Relaxed crystal structures

La4ZnTe3 (Cmmm), relaxed in r2SCAN+rVV10:
{"group": "Cmmm", "cell": {"a": 9.316, "b": 12.858, "c": 4.414}, "sites": [["La", "4g", 0.2628, 0, 0], ["La", "4j", 0, 0.2569, 0.5], ["Zn", "2c", 0.5, 0, 0.5], ["Te", "2d", 0, 0, 0.5], ["Te", "4e", 0.25, 0.25, 0]]}

La4ZnTe3 (Pm-3m), relaxed in r2SCAN+rVV10:
{"group": "Pm-3m", "cell": {"a": 6.422}, "sites": [["Zn", "1a", 0, 0, 0], ["Te", "3c", 0, 0.5, 0.5], ["La", "1b", 0.5, 0.5, 0.5], ["La", "3d", 0.5, 0, 0]]}

La2Te (R-3m), relaxed in r2SCAN+rVV10:
{"group": "R-3m", "cell": {"a": 4.268, "c": 21.71}, "sites": [["Te", "3a", 0, 0, 0], ["La", "6c", 0, 0, 0.239]]}
